Relaxed structures: I4/mmm Pt2Si(101) on P63/mmc Mg(10-10)

7 cells of Pt2Si(101) on 6 of Mg(10-10), with [1-5-1] along [0001]; the film is strained by +1.6% and −1.2% in the plane and −0.1% along its normal. The learned potential PET-MAD placed the film on the substrate, for up to three pairs of terminations. DFT then relaxed up to 6 Å on each side of the interface, with the rest of the substrate held and the rest of the film rigid, and the same atoms of each slab alone.

The interface (60 Mg, 56 Pt and 28 Si atoms), relaxed in r2SCAN+rVV10:
144
Lattice="0 10.473 0 -9.4253 -5.2365 0 0 0 38.4" pbc="T T F"
Mg -6.287 -1.312 6.967
Mg -3.146 -1.312 6.967
Mg -6.287 3.925 6.967
Mg -3.146 3.925 6.967
Mg -0.004 3.925 6.967
Mg -0.004 9.161 6.967
Mg -7.858 -3.93 7.73
Mg -7.858 1.307 7.73
Mg -4.717 1.307 7.73
Mg -1.575 1.307 7.73
Mg -4.717 6.543 7.73
Mg -1.575 6.543 7.73
Mg -7.857 -1.31 9.657
Mg -4.716 -1.31 9.657
Mg -7.857 3.926 9.657
Mg -4.716 3.926 9.657
Mg -1.574 3.926 9.657
Mg -1.574 9.163 9.657
Mg -6.285 1.31 10.509
Mg -3.144 1.31 10.509
Mg -0.002 1.31 10.509
Mg -6.285 6.546 10.509
Mg -3.144 6.546 10.509
Mg -0.002 6.546 10.509
Mg -6.284 -1.309 12.363
Mg -3.142 -1.309 12.363
Mg -6.284 3.927 12.363
Mg -3.142 3.927 12.363
Mg 0 3.927 12.363
Mg 0 9.164 12.363
Mg -7.854 -3.927 13.27
Mg -7.854 1.309 13.27
Mg -4.713 1.309 13.27
Mg -1.571 1.309 13.27
Mg -4.713 6.546 13.27
Mg -1.571 6.546 13.27
Mg -7.947 3.902 14.925
Mg -7.744 -1.279 15.038
Mg -1.429 3.934 15
Mg -4.657 -1.282 15.22
Mg -4.755 3.891 15.312
Mg -1.601 9.157 15.319
Mg -6.317 6.583 15.929
Mg -3.14 6.575 15.996
Mg -3.128 1.32 16.147
Mg -0.045 1.255 16.057
Mg -6.275 1.2 16.209
Mg -9.421 1.378 16.297
Mg -7.015 3.868 17.584
Mg -2.654 4.039 17.567
Mg -9.011 -1.402 17.679
Mg -5.98 -1.623 18.36
Mg -7.798 -3.992 18.533
Mg -4.874 5.769 18.499
Mg -4.8 2.583 18.848
Mg -3.375 -0.495 18.964
Mg -7.762 0.817 19.003
Mg -1.28 1.988 19.049
Mg -2.043 6.474 18.982
Mg -0.067 9.111 19.086
Pt -8.212 -2.021 20.228
Pt -2.861 3.952 20.249
Pt -6.839 4.632 20.201
Pt -4.248 7.66 20.308
Pt -5.547 0.829 20.535
Pt -1.514 0.12 20.748
Pt -0.146 6.943 20.694
Si -0.624 4.647 21.032
Si -8.677 -4.299 21.177
Si -6.028 -1.389 21.209
Si -3.31 1.677 21.18
Si -7.282 2.444 21.199
Si -4.662 5.408 21.209
Si -2.068 8.347 21.166
Pt -1.042 2.487 22.018
Pt -5.082 3.178 22.006
Pt -2.472 6.109 22.042
Pt -6.482 6.864 21.988
Pt -3.824 -0.637 22.118
Pt -7.807 0.116 22.061
Pt -9.024 3.946 22.107
Pt -3.329 1.678 23.643
Pt -0.652 4.68 23.633
Pt -1.982 8.387 23.64
Pt -8.723 -4.28 23.662
Pt -6.063 -1.352 23.68
Pt -7.347 2.4 23.663
Pt -4.706 5.408 23.669
Si -6.518 -3.582 24.473
Si -3.81 -0.579 24.508
Si -7.869 0.174 24.491
Si -1.127 2.431 24.469
Si -5.155 3.149 24.469
Si -9.2 3.911 24.495
Si -2.466 6.16 24.488
Pt -8.336 -2.082 25.288
Pt -1.604 0.162 25.288
Pt -5.643 0.91 25.288
Pt -2.95 3.903 25.288
Pt -6.99 4.651 25.288
Pt -0.258 6.895 25.288
Pt -4.297 7.643 25.288
Pt -6.651 -3.606 26.931
Pt -3.958 -0.614 26.931
Pt -7.998 0.134 26.931
Pt -1.265 2.378 26.931
Pt -5.305 3.127 26.931
Pt -9.344 3.875 26.931
Pt -2.612 6.119 26.931
Si -8.462 -2.118 27.734
Si -1.73 0.126 27.734
Si -5.769 0.874 27.734
Si -3.076 3.867 27.734
Si -7.116 4.615 27.734
Si -0.383 6.859 27.734
Si -4.423 7.607 27.734
Pt -8.932 -4.371 28.561
Pt -6.239 -1.379 28.561
Pt -3.547 1.613 28.561
Pt -7.586 2.361 28.561
Pt -0.854 4.606 28.561
Pt -4.893 5.354 28.561
Pt -2.2 8.346 28.561
Pt -8.489 -2.107 30.136
Pt -1.756 0.137 30.136
Pt -5.796 0.885 30.136
Pt -3.103 3.878 30.136
Pt -7.142 4.626 30.136
Pt -0.41 6.87 30.136
Pt -4.449 7.618 30.136
Si -8.921 -4.33 31.099
Si -6.228 -1.337 31.099
Si -3.535 1.655 31.099
Si -7.575 2.403 31.099
Si -0.842 4.647 31.099
Si -4.882 5.395 31.099
Si -2.189 8.387 31.099
Pt -6.689 -3.594 31.567
Pt -3.997 -0.602 31.567
Pt -8.036 0.146 31.567
Pt -1.304 2.39 31.567
Pt -5.343 3.138 31.567
Pt -9.382 3.886 31.567
Pt -2.65 6.13 31.567

The strained slab of I4/mmm Pt2Si(101) alone (56 Pt and 28 Si atoms), relaxed in r2SCAN+rVV10:
84
Lattice="0 10.473 0 -9.4253 -5.2365 0 0 0 24" pbc="T T F"
Pt -8.27 -2.121 6.547
Pt -1.537 0.123 6.547
Pt -5.577 0.871 6.547
Pt -2.884 3.864 6.547
Pt -6.923 4.612 6.548
Pt -0.191 6.856 6.547
Pt -4.231 7.604 6.547
Si -8.725 -4.377 7.042
Si -6.032 -1.384 7.042
Si -3.339 1.608 7.042
Si -7.378 2.356 7.042
Si -0.646 4.6 7.042
Si -4.685 5.348 7.042
Si -1.992 8.341 7.042
Pt -3.777 -0.618 7.967
Pt -7.817 0.13 7.967
Pt -1.085 2.374 7.967
Pt -5.124 3.122 7.967
Pt -9.164 3.87 7.967
Pt -2.431 6.115 7.967
Pt -6.471 6.863 7.967
Pt -8.712 -4.333 9.55
Pt -6.019 -1.341 9.55
Pt -3.326 1.651 9.55
Pt -7.365 2.399 9.55
Pt -0.633 4.644 9.55
Pt -4.672 5.392 9.55
Pt -1.98 8.384 9.55
Si -6.483 -3.587 10.377
Si -3.79 -0.595 10.377
Si -7.83 0.153 10.377
Si -1.097 2.397 10.377
Si -5.137 3.145 10.377
Si -9.176 3.893 10.377
Si -2.444 6.138 10.377
Pt -8.294 -2.098 11.179
Pt -1.561 0.146 11.179
Pt -5.601 0.894 11.179
Pt -2.908 3.886 11.179
Pt -6.947 4.634 11.179
Pt -0.215 6.879 11.179
Pt -4.254 7.627 11.179
Pt -6.609 -3.622 12.823
Pt -3.916 -0.63 12.823
Pt -7.955 0.118 12.823
Pt -1.223 2.362 12.823
Pt -5.262 3.11 12.823
Pt -9.302 3.858 12.823
Pt -2.569 6.103 12.823
Si -8.419 -2.134 13.626
Si -1.687 0.11 13.626
Si -5.726 0.858 13.626
Si -3.033 3.85 13.626
Si -7.073 4.598 13.626
Si -0.341 6.843 13.626
Si -4.38 7.591 13.626
Pt -8.89 -4.388 14.453
Pt -6.197 -1.395 14.453
Pt -3.504 1.597 14.453
Pt -7.543 2.345 14.453
Pt -0.811 4.589 14.453
Pt -4.85 5.337 14.453
Pt -2.157 8.33 14.453
Pt -8.446 -2.123 16.028
Pt -1.714 0.121 16.028
Pt -5.753 0.869 16.028
Pt -3.06 3.861 16.028
Pt -7.1 4.609 16.028
Pt -0.367 6.854 16.028
Pt -4.407 7.602 16.028
Si -8.879 -4.346 16.991
Si -6.186 -1.354 16.991
Si -3.493 1.638 16.991
Si -7.532 2.387 16.991
Si -0.8 4.631 16.991
Si -4.839 5.379 16.991
Si -2.146 8.371 16.991
Pt -6.647 -3.611 17.459
Pt -3.954 -0.618 17.459
Pt -7.993 0.13 17.459
Pt -1.261 2.374 17.459
Pt -5.3 3.122 17.459
Pt -9.34 3.87 17.459
Pt -2.607 6.114 17.459
